Relaxed structures from a DFT study of N on O's site in La2O3 (P-3m1)

They can include metastable forms and reference structures, such as a clean host or a free molecule. Learned potentials proposed many of the starting structures, and made any amorphous part.

A periodic cell (La48NO71, net moment 1 μB), relaxed in HSE06:
120
Lattice="0 13.5758 0 11.757 -6.7879 0 0 -6.7879 -12.2783" pbc="T T T"
O 5.876 -7.916 -11.382
O 9.799 -7.923 -11.389
O 0.001 -4.534 -11.399
O 3.931 -4.518 -11.386
O 7.844 -4.524 -11.384
O 1.959 -1.136 -11.389
O 5.882 -1.128 -11.382
O 9.806 -1.128 -11.396
O 0.001 2.247 -11.393
O 3.914 2.264 -11.384
O 7.826 2.271 -11.387
O 1.951 5.66 -11.395
La 7.835 -9.046 -10.727
La 5.885 -5.653 -10.726
La 9.798 -5.664 -10.729
La 1.985 -5.643 -10.736
La 0 -2.27 -10.734
La 3.923 -2.258 -10.727
La 7.844 -2.259 -10.731
La 1.961 1.124 -10.728
La 5.873 1.135 -10.726
La 9.773 1.145 -10.736
La 0 4.493 -10.737
La 3.914 4.529 -10.73
O 9.798 -10.174 -9.21
O 3.924 -6.788 -9.208
O 7.844 -6.788 -9.209
O 1.959 -3.387 -9.208
O 5.879 -3.394 -9.208
O 9.799 -3.402 -9.209
O 0 0 -9.208
O 3.914 -0.001 -9.209
O 7.834 0 -9.209
O 1.959 3.385 -9.207
O 5.879 3.394 -9.208
N 0 6.787 -9.208
La 9.798 -7.912 -7.688
La 3.915 -4.529 -7.686
La 7.835 -4.531 -7.69
La 1.96 -1.125 -7.688
La 5.873 -1.136 -7.691
La 9.774 -1.146 -7.681
La 0.001 2.269 -7.683
La 3.923 2.257 -7.69
La 7.844 2.259 -7.686
La 1.984 5.642 -7.681
La 5.885 5.652 -7.691
La 0.001 9.082 -7.68
O 5.877 -5.661 -7.035
O 9.798 -5.652 -7.028
O 3.914 -2.265 -7.032
O 7.827 -2.271 -7.03
O 0 -2.247 -7.024
O 1.96 1.135 -7.028
O 5.882 1.127 -7.035
O 9.807 1.127 -7.022
O 0 4.534 -7.018
O 3.931 4.516 -7.03
O 7.844 4.523 -7.032
O 1.952 7.915 -7.021
O 5.876 -1.135 -5.25
O 9.797 -7.915 -5.241
O 3.92 -4.527 -5.249
O 7.835 -4.528 -5.246
O 1.961 -1.127 -5.242
O 9.788 -1.136 -5.235
O 0.001 2.265 -5.24
O 3.923 2.259 -5.246
O 7.839 2.261 -5.25
O 1.97 5.652 -5.235
O 5.882 5.653 -5.25
O 0.001 9.063 -5.232
La 5.877 -5.663 -4.589
La 9.795 -5.652 -4.585
La 0 -2.253 -4.578
La 3.917 -2.265 -4.587
La 7.832 -2.267 -4.582
La 1.963 1.135 -4.585
La 5.881 1.125 -4.589
La 9.799 1.131 -4.589
La 0 4.53 -4.586
La 3.927 4.52 -4.582
La 7.841 4.523 -4.587
La 1.96 7.918 -4.588
O 5.878 -3.394 -3.069
O 9.788 -3.394 -3.07
O 0.001 0 -3.065
O 3.93 -0.001 -3.069
O 7.828 0 -3.069
O 1.97 3.393 -3.069
O 5.879 3.393 -3.069
O 9.787 3.393 -3.07
O 0 6.788 -3.073
O 3.93 6.788 -3.069
O 7.828 6.788 -3.07
O 1.972 10.181 -3.069
La 7.831 -4.521 -1.557
La 9.795 -1.135 -1.554
La 0.001 2.257 -1.552
La 3.927 2.266 -1.557
La 7.84 2.264 -1.552
La 1.963 5.652 -1.554
La 9.799 5.657 -1.55
La 0.001 9.04 -1.561
La 3.917 9.052 -1.551
La 1.959 -1.131 -1.55
La 5.876 -1.126 -1.549
La 5.881 5.662 -1.55
O 9.788 -5.653 -0.904
O 3.919 -2.261 -0.889
O 7.835 -2.26 -0.893
O 1.97 1.135 -0.903
O 5.882 1.134 -0.888
O 9.797 1.127 -0.897
O 0 4.522 -0.899
O 3.923 4.528 -0.892
O 7.839 4.526 -0.89
O 1.961 7.914 -0.897
O 5.876 7.921 -0.888
O 0 11.3 -0.907

A periodic cell (La48NO71, charge -1), relaxed in HSE06:
120
Lattice="0 13.5758 0 11.757 -6.7879 0 0 -6.7879 -12.2783" pbc="T T T"
O 11.747 -11.307 -11.391
O 5.889 -7.914 -11.392
O 9.797 -7.919 -11.384
O 3.929 -4.519 -11.391
O 7.839 -4.524 -11.391
O 11.755 -4.538 -11.391
O 1.959 -1.134 -11.392
O 5.879 -1.131 -11.384
O 9.787 -1.126 -11.392
O 3.92 2.25 -11.391
O 7.836 2.264 -11.391
N 1.96 5.656 -11.371
La 1.959 -5.684 -10.753
La 0.023 4.537 -10.753
La 3.896 4.537 -10.753
La 7.838 -9.053 -10.725
La 5.874 -5.658 -10.727
La 9.795 -5.655 -10.725
La 0.005 -2.261 -10.723
La 3.914 -2.261 -10.723
La 7.838 -2.265 -10.725
La 1.959 1.131 -10.725
La 5.88 1.133 -10.725
La 9.801 1.13 -10.727
O 9.801 -10.174 -9.202
O 7.843 -6.79 -9.206
O 3.996 -6.742 -9.159
O 5.874 -3.386 -9.202
O 9.74 -3.428 -9.18
O 1.959 -3.321 -9.176
O 0.002 -0.008 -9.204
O 3.917 -0.007 -9.204
O 7.832 -0.002 -9.206
O 11.68 0.046 -9.158
O 1.959 3.296 -9.156
O 5.935 3.36 -9.179
La 9.8 -7.924 -7.68
La 3.932 -4.529 -7.693
La 7.862 -4.519 -7.686
La 1.959 -1.152 -7.674
La 5.875 -1.137 -7.68
La 9.8 -1.118 -7.697
La 0.018 2.258 -7.692
La 3.901 2.257 -7.692
La 7.814 2.269 -7.687
La 11.744 2.258 -7.693
La 1.959 5.664 -7.729
La 5.876 5.67 -7.697
O 0.007 4.53 -7.057
O 3.912 4.529 -7.057
O 1.96 7.923 -7.055
O 11.751 -9.05 -7.004
O 9.811 -5.669 -7.02
O 5.898 -5.647 -7.015
O 3.924 -2.262 -7.004
O 7.835 -2.257 -7.021
O 1.959 1.108 -6.998
O 5.865 1.119 -7.02
O 9.778 1.141 -7.015
O 7.84 4.531 -7.021
O 9.805 -1.129 -5.252
O 1.959 5.666 -5.284
O 5.87 5.659 -5.252
O 9.795 -7.927 -5.233
O 3.925 -4.53 -5.247
O 7.857 -4.523 -5.242
O 1.96 -1.145 -5.209
O 5.88 -1.139 -5.233
O 0.012 2.274 -5.247
O 3.907 2.273 -5.247
O 7.818 2.265 -5.241
O 11.751 2.258 -5.247
La 11.754 -9.058 -4.566
La 5.893 -5.651 -4.591
La 9.817 -5.662 -4.585
La 3.922 -2.271 -4.566
La 7.846 -2.264 -4.588
La 1.959 1.123 -4.569
La 5.859 1.126 -4.585
La 9.783 1.137 -4.591
La 0.012 4.535 -4.603
La 3.906 4.535 -4.603
La 7.83 4.524 -4.588
La 1.96 7.926 -4.598
O 11.707 -6.753 -3.089
O 5.904 -3.414 -3.088
O 9.804 -3.383 -3.064
O 3.968 0.035 -3.088
O 7.848 -0.002 -3.069
O 1.959 3.442 -3.09
O 5.871 3.405 -3.063
O 9.771 3.374 -3.088
O 0.008 6.777 -3.071
O 3.91 6.776 -3.071
O 7.828 6.785 -3.069
O 1.959 10.108 -3.085
La 7.832 -4.524 -1.553
La 11.744 -4.517 -1.554
La 5.888 -1.123 -1.554
La 9.8 -1.134 -1.552
La 3.932 2.271 -1.554
La 7.843 2.264 -1.553
La 1.959 5.652 -1.555
La 5.875 5.654 -1.552
La 9.787 5.665 -1.553
La 0.006 9.036 -1.554
La 3.913 9.036 -1.554
La 1.96 -1.129 -1.472
O 9.789 -5.653 -0.896
O 3.954 -2.283 -0.942
O 7.842 -2.264 -0.895
O 11.755 -2.258 -0.889
O 5.886 1.135 -0.896
O 9.795 1.126 -0.895
O 1.959 1.174 -0.941
O 3.921 4.53 -0.889
O 7.833 4.524 -0.895
O 11.722 4.505 -0.942
O 1.959 7.91 -0.889
O 5.88 7.914 -0.895

A periodic cell (La48NO71, net moment 1 μB), relaxed in DD-r2SCAN (22.5% exact exchange):
120
Lattice="0 13.59 0 11.7693 -6.795 0 0 -6.795 -12.2225" pbc="T T T"
O 5.882 -7.924 -11.325
O 9.808 -7.932 -11.333
O 0 -4.539 -11.346
O 3.935 -4.521 -11.331
O 7.852 -4.528 -11.328
O 1.961 -1.137 -11.333
O 5.887 -1.129 -11.325
O 9.817 -1.129 -11.342
O 0 2.248 -11.339
O 3.917 2.267 -11.328
O 7.834 2.274 -11.332
O 1.952 5.666 -11.342
La 7.842 -9.055 -10.673
La 5.891 -5.658 -10.671
La 9.808 -5.67 -10.675
La 1.986 -5.648 -10.684
La 0 -2.273 -10.68
La 3.927 -2.26 -10.673
La 7.852 -2.261 -10.676
La 1.962 1.125 -10.675
La 5.878 1.137 -10.671
La 9.783 1.147 -10.684
La 0 4.498 -10.685
La 3.917 4.534 -10.676
O 9.809 -10.186 -9.167
O 3.925 -6.795 -9.167
O 7.851 -6.795 -9.167
O 1.96 -3.392 -9.167
O 5.885 -3.398 -9.167
O 9.809 -3.403 -9.167
O 0 0 -9.167
O 3.918 0 -9.167
O 7.844 0 -9.167
O 1.96 3.391 -9.166
O 5.884 3.397 -9.167
N 0 6.795 -9.167
La 9.808 -7.92 -7.659
La 3.917 -4.534 -7.657
La 7.842 -4.535 -7.661
La 1.962 -1.125 -7.659
La 5.878 -1.137 -7.662
La 0 2.272 -7.653
La 3.927 2.26 -7.661
La 7.852 2.261 -7.657
La 5.891 5.658 -7.662
La 9.783 -1.147 -7.649
La 1.986 5.648 -7.649
La 0 9.092 -7.648
O 5.882 -5.667 -7.008
O 9.808 -5.658 -7
O 3.917 -2.267 -7.006
O 7.834 -2.274 -7.002
O 0 -2.249 -6.995
O 1.961 1.137 -7
O 5.888 1.128 -7.008
O 9.817 1.128 -6.991
O 0 4.539 -6.987
O 3.936 4.521 -7.002
O 7.852 4.528 -7.006
O 1.952 7.923 -6.991
O 9.806 -7.923 -5.213
O 3.923 -4.532 -5.221
O 7.842 -4.533 -5.218
O 1.963 -1.128 -5.213
O 5.881 -1.135 -5.223
O 9.797 -1.137 -5.205
O 0 2.267 -5.211
O 3.927 2.262 -5.218
O 7.846 2.263 -5.222
O 1.972 5.658 -5.205
O 5.888 5.66 -5.223
O 0 9.073 -5.201
La 5.882 -5.668 -4.563
La 9.805 -5.658 -4.558
La 0 -2.255 -4.551
La 3.921 -2.267 -4.561
La 7.838 -2.269 -4.555
La 1.964 1.136 -4.558
La 5.887 1.127 -4.563
La 9.808 1.132 -4.561
La 0 4.535 -4.558
La 3.931 4.525 -4.555
La 7.848 4.528 -4.561
La 1.961 7.927 -4.561
O 5.883 -3.398 -3.055
O 9.798 -3.398 -3.056
O 0 0 -3.053
O 3.934 -0.001 -3.056
O 7.835 0.001 -3.055
O 1.971 3.397 -3.055
O 5.886 3.397 -3.056
O 9.795 3.397 -3.056
O 0 6.794 -3.058
O 3.934 6.796 -3.055
O 7.835 6.794 -3.056
O 1.974 10.192 -3.055
La 7.838 -4.526 -1.556
La 9.805 -1.137 -1.553
La 0 2.26 -1.553
La 3.931 2.269 -1.555
La 7.848 2.267 -1.55
La 1.964 5.658 -1.553
La 9.808 5.663 -1.55
La 0 9.05 -1.56
La 1.961 -1.132 -1.55
La 5.882 -1.127 -1.548
La 5.887 5.668 -1.548
La 3.921 9.062 -1.55
O 9.797 -5.658 -0.906
O 3.923 -2.264 -0.889
O 7.842 -2.262 -0.893
O 1.972 1.137 -0.906
O 5.888 1.135 -0.888
O 9.806 1.128 -0.898
O 0 4.528 -0.9
O 3.927 4.533 -0.893
O 7.846 4.531 -0.89
O 1.963 7.923 -0.898
O 5.881 7.93 -0.888
O 0 11.312 -0.91

A periodic cell (La48NO71, charge -1), relaxed in DD-r2SCAN (22.5% exact exchange):
120
Lattice="0 13.59 0 11.7693 -6.795 0 0 -6.795 -12.2225" pbc="T T T"
O 11.759 -11.317 -11.339
O 5.896 -7.921 -11.34
O 9.807 -7.927 -11.331
O 3.934 -4.522 -11.339
O 7.848 -4.528 -11.338
O 11.768 -4.543 -11.339
O 1.962 -1.135 -11.338
O 5.885 -1.132 -11.33
O 9.796 -1.126 -11.339
O 3.925 2.252 -11.339
O 7.844 2.267 -11.338
N 1.962 5.663 -11.319
La 7.845 -9.061 -10.674
La 1.961 -5.689 -10.7
La 5.881 -5.663 -10.677
La 9.807 -5.66 -10.675
La 0.005 -2.263 -10.673
La 3.918 -2.263 -10.673
La 7.847 -2.266 -10.674
La 1.962 1.133 -10.675
La 5.886 1.135 -10.675
La 9.812 1.132 -10.677
La 0.024 4.543 -10.7
La 3.9 4.543 -10.7
O 9.811 -10.185 -9.163
O 7.851 -6.795 -9.167
O 5.881 -3.39 -9.163
O 0.002 -0.006 -9.164
O 3.921 -0.006 -9.164
O 7.841 0 -9.167
O 3.996 -6.751 -9.123
O 9.756 -3.428 -9.142
O 1.961 -3.331 -9.138
O 11.696 0.045 -9.123
O 1.961 3.306 -9.12
O 5.936 3.367 -9.142
La 9.811 -7.932 -7.653
La 3.934 -4.533 -7.665
La 7.866 -4.525 -7.66
La 5.881 -1.137 -7.653
La 9.81 -1.121 -7.671
La 0.016 2.261 -7.665
La 3.906 2.26 -7.665
La 7.826 2.27 -7.66
La 11.758 2.262 -7.666
La 1.961 5.669 -7.706
La 5.882 5.674 -7.671
La 1.961 -1.15 -7.646
O 11.764 -9.059 -6.979
O 5.902 -5.653 -6.991
O 9.819 -5.674 -6.996
O 3.928 -2.264 -6.979
O 7.843 -2.26 -6.998
O 1.961 1.112 -6.973
O 5.873 1.121 -6.996
O 9.791 1.142 -6.991
O 0.006 4.534 -7.031
O 3.916 4.534 -7.031
O 7.849 4.535 -6.998
O 1.961 7.93 -7.029
O 1.961 5.671 -5.259
O 9.806 -7.934 -5.207
O 3.928 -4.534 -5.221
O 7.863 -4.528 -5.217
O 1.961 -1.144 -5.186
O 5.886 -1.139 -5.207
O 9.814 -1.131 -5.228
O 0.01 2.275 -5.221
O 3.913 2.275 -5.221
O 7.829 2.267 -5.217
O 11.764 2.261 -5.221
O 5.878 5.664 -5.228
La 5.897 -5.658 -4.568
La 9.824 -5.667 -4.561
La 7.853 -2.266 -4.565
La 5.868 1.128 -4.561
La 9.795 1.137 -4.568
La 0.011 4.539 -4.58
La 3.911 4.539 -4.58
La 7.839 4.529 -4.565
La 1.961 7.932 -4.576
La 11.768 -9.066 -4.54
La 3.924 -2.271 -4.54
La 1.961 1.125 -4.543
O 11.726 -6.764 -3.074
O 5.91 -3.416 -3.075
O 9.812 -3.386 -3.056
O 3.967 0.031 -3.074
O 7.856 -0.001 -3.06
O 1.961 3.443 -3.079
O 5.88 3.409 -3.055
O 9.782 3.379 -3.076
O 0.007 6.784 -3.063
O 3.916 6.784 -3.063
O 7.836 6.794 -3.059
O 1.962 10.128 -3.072
La 7.841 -4.528 -1.556
La 11.758 -4.521 -1.556
La 5.894 -1.125 -1.556
La 9.81 -1.134 -1.554
La 3.935 2.274 -1.556
La 7.852 2.267 -1.556
La 1.962 5.658 -1.556
La 5.882 5.66 -1.554
La 9.799 5.67 -1.555
La 0.005 9.047 -1.556
La 3.918 9.047 -1.556
La 1.962 -1.13 -1.478
O 9.8 -5.658 -0.901
O 3.96 -2.286 -0.946
O 7.851 -2.266 -0.899
O 11.768 -2.259 -0.893
O 5.893 1.137 -0.901
O 9.805 1.128 -0.899
O 1.962 1.178 -0.946
O 3.925 4.536 -0.892
O 7.841 4.529 -0.898
O 11.732 4.509 -0.946
O 1.962 7.919 -0.894
O 5.887 7.923 -0.899

A periodic cell (La48NO71, net moment 1 μB), relaxed in r2SCAN:
120
Lattice="0 13.632 0 11.8057 -6.816 0 0 -6.816 -12.2535" pbc="T T T"
O 9.838 -7.956 -11.362
O 5.9 -7.948 -11.354
O 0 -4.553 -11.373
O 3.946 -4.536 -11.36
O 7.875 -4.542 -11.357
O 1.967 -1.14 -11.362
O 5.905 -1.132 -11.354
O 9.846 -1.133 -11.37
O 0 2.256 -11.367
O 3.93 2.274 -11.357
O 7.859 2.28 -11.36
O 1.959 5.683 -11.37
La 7.867 -9.083 -10.698
La 1.992 -5.666 -10.708
La 5.909 -5.676 -10.696
La 9.838 -5.687 -10.7
La 0 -2.279 -10.705
La 3.939 -2.267 -10.698
La 7.876 -2.268 -10.701
La 1.968 1.129 -10.7
La 5.897 1.14 -10.696
La 9.814 1.15 -10.708
La 0 4.513 -10.709
La 3.93 4.548 -10.701
O 9.839 -10.217 -9.19
O 3.938 -6.816 -9.19
O 7.875 -6.816 -9.19
O 1.966 -3.401 -9.19
O 5.903 -3.408 -9.19
O 9.839 -3.415 -9.19
O 0 0 -9.19
O 3.93 0 -9.19
O 7.867 0 -9.19
O 1.967 3.401 -9.19
O 5.903 3.408 -9.19
N 0 6.816 -9.19
La 9.838 -7.945 -7.68
La 3.93 -4.548 -7.679
La 7.867 -4.549 -7.682
La 9.814 -1.15 -7.672
La 1.968 -1.129 -7.68
La 5.897 -1.14 -7.684
La 0 2.279 -7.675
La 3.939 2.267 -7.682
La 7.876 2.268 -7.679
La 1.992 5.666 -7.672
La 5.909 5.676 -7.684
La 0 9.119 -7.671
O 5.9 -5.684 -7.026
O 9.838 -5.676 -7.018
O 0 -2.257 -7.013
O 3.93 -2.274 -7.023
O 7.859 -2.28 -7.02
O 1.967 1.14 -7.018
O 5.905 1.132 -7.026
O 9.847 1.132 -7.01
O 3.947 4.535 -7.02
O 7.875 4.542 -7.023
O 0 4.552 -7.007
O 1.959 7.948 -7.01
O 9.837 -7.948 -5.227
O 3.935 -4.546 -5.235
O 7.867 -4.547 -5.231
O 1.969 -1.132 -5.227
O 5.9 -1.139 -5.236
O 9.828 -1.14 -5.219
O 0 2.274 -5.225
O 3.938 2.269 -5.231
O 7.87 2.27 -5.235
O 1.978 5.676 -5.219
O 5.906 5.677 -5.236
O 0 9.1 -5.214
La 5.9 -5.686 -4.573
La 9.836 -5.676 -4.568
La 0 -2.263 -4.561
La 3.933 -2.274 -4.57
La 7.863 -2.276 -4.565
La 1.97 1.14 -4.568
La 5.905 1.13 -4.573
La 9.838 1.136 -4.571
La 0 4.549 -4.568
La 3.942 4.54 -4.565
La 7.872 4.542 -4.571
La 1.967 7.952 -4.571
O 5.901 -3.408 -3.063
O 9.829 -3.408 -3.063
O 0 0.001 -3.061
O 3.946 -0.001 -3.064
O 7.86 0.001 -3.063
O 1.976 3.408 -3.063
O 5.904 3.408 -3.063
O 9.825 3.408 -3.063
O 0 6.815 -3.065
O 3.946 6.817 -3.063
O 7.86 6.815 -3.064
O 1.98 10.224 -3.063
La 7.863 -4.54 -1.561
La 1.967 -1.136 -1.555
La 5.9 -1.131 -1.554
La 9.836 -1.14 -1.558
La 0 2.267 -1.558
La 3.942 2.276 -1.561
La 7.872 2.274 -1.556
La 1.97 5.676 -1.558
La 5.905 5.685 -1.554
La 9.838 5.68 -1.556
La 0 9.078 -1.566
La 3.933 9.09 -1.556
O 9.828 -5.676 -0.908
O 3.935 -2.271 -0.892
O 7.867 -2.269 -0.895
O 1.978 1.14 -0.908
O 5.906 1.139 -0.891
O 9.837 1.132 -0.9
O 0 4.542 -0.901
O 3.938 4.547 -0.895
O 7.87 4.545 -0.892
O 1.969 7.948 -0.9
O 5.9 7.955 -0.891
O 0 11.347 -0.912

A periodic cell (La48NO71, charge -1), relaxed in r2SCAN:
120
Lattice="0 13.632 0 11.8057 -6.816 0 0 -6.816 -12.2535" pbc="T T T"
O 11.794 -11.353 -11.367
O 9.838 -7.951 -11.359
O 5.914 -7.945 -11.368
O 11.805 -4.557 -11.367
O 3.946 -4.537 -11.367
O 7.873 -4.542 -11.366
O 1.968 -1.139 -11.367
O 5.903 -1.135 -11.359
O 9.826 -1.129 -11.368
O 3.936 2.259 -11.367
O 7.868 2.274 -11.366
N 1.968 5.68 -11.349
La 7.87 -9.089 -10.7
La 1.967 -5.707 -10.725
La 5.9 -5.68 -10.702
La 9.837 -5.678 -10.7
La 0.005 -2.271 -10.698
La 3.931 -2.271 -10.698
La 7.871 -2.273 -10.7
La 1.968 1.136 -10.7
La 5.904 1.138 -10.7
La 9.841 1.136 -10.702
La 0.023 4.557 -10.725
La 3.912 4.557 -10.725
O 9.841 -10.217 -9.187
O 7.876 -6.816 -9.191
O 5.9 -3.401 -9.187
O 9.788 -3.437 -9.165
O 1.968 -3.343 -9.161
O 0.002 -0.007 -9.187
O 3.933 -0.007 -9.187
O 7.865 0 -9.191
O 5.953 3.379 -9.166
O 4.006 -6.773 -9.146
O 11.735 0.043 -9.146
O 1.968 3.32 -9.143
La 9.841 -7.956 -7.675
La 3.946 -4.547 -7.687
La 7.891 -4.538 -7.682
La 1.968 -1.153 -7.668
La 5.899 -1.14 -7.675
La 9.841 -1.124 -7.692
La 0.017 2.268 -7.687
La 3.919 2.268 -7.687
La 7.85 2.278 -7.682
La 11.795 2.269 -7.687
La 1.968 5.687 -7.727
La 5.9 5.692 -7.692
O 11.801 -9.087 -6.997
O 5.92 -5.67 -7.01
O 9.85 -5.691 -7.014
O 3.94 -2.271 -6.998
O 7.867 -2.266 -7.016
O 1.968 1.115 -6.992
O 5.891 1.125 -7.014
O 9.821 1.146 -7.01
O 0.006 4.548 -7.048
O 3.929 4.548 -7.048
O 7.873 4.55 -7.016
O 1.968 7.955 -7.046
O 1.968 5.689 -5.272
O 9.837 -7.959 -5.221
O 3.94 -4.548 -5.234
O 7.888 -4.542 -5.231
O 1.968 -1.148 -5.2
O 5.904 -1.143 -5.221
O 9.845 -1.134 -5.241
O 0.01 2.282 -5.234
O 3.925 2.282 -5.234
O 7.853 2.274 -5.231
O 11.801 2.268 -5.234
O 5.896 5.682 -5.241
La 11.804 -9.094 -4.551
La 5.915 -5.675 -4.577
La 9.855 -5.684 -4.571
La 3.937 -2.278 -4.551
La 7.877 -2.273 -4.575
La 1.968 1.129 -4.553
La 5.886 1.132 -4.571
La 9.826 1.141 -4.577
La 7.864 4.543 -4.575
La 0.012 4.553 -4.589
La 3.924 4.553 -4.589
La 1.968 7.957 -4.585
O 11.762 -6.785 -3.082
O 5.928 -3.426 -3.084
O 9.843 -3.397 -3.063
O 3.979 0.031 -3.083
O 7.881 -0.001 -3.067
O 5.898 3.419 -3.063
O 9.813 3.39 -3.083
O 1.968 3.453 -3.086
O 0.007 6.805 -3.07
O 3.928 6.805 -3.07
O 7.86 6.815 -3.067
O 1.968 10.16 -3.08
La 7.865 -4.542 -1.562
La 11.794 -4.535 -1.561
La 5.912 -1.128 -1.561
La 9.841 -1.138 -1.56
La 3.947 2.28 -1.561
La 7.876 2.274 -1.562
La 1.968 5.676 -1.562
La 5.9 5.678 -1.56
La 9.829 5.688 -1.561
La 0.005 9.075 -1.561
La 3.93 9.075 -1.561
La 1.968 -1.134 -1.485
O 9.83 -5.675 -0.903
O 3.972 -2.293 -0.947
O 7.875 -2.273 -0.901
O 11.804 -2.266 -0.895
O 5.911 1.141 -0.903
O 9.836 1.131 -0.901
O 1.968 1.181 -0.946
O 3.937 4.549 -0.895
O 7.866 4.543 -0.901
O 11.769 4.523 -0.947
O 1.968 7.943 -0.896
O 5.905 7.947 -0.901
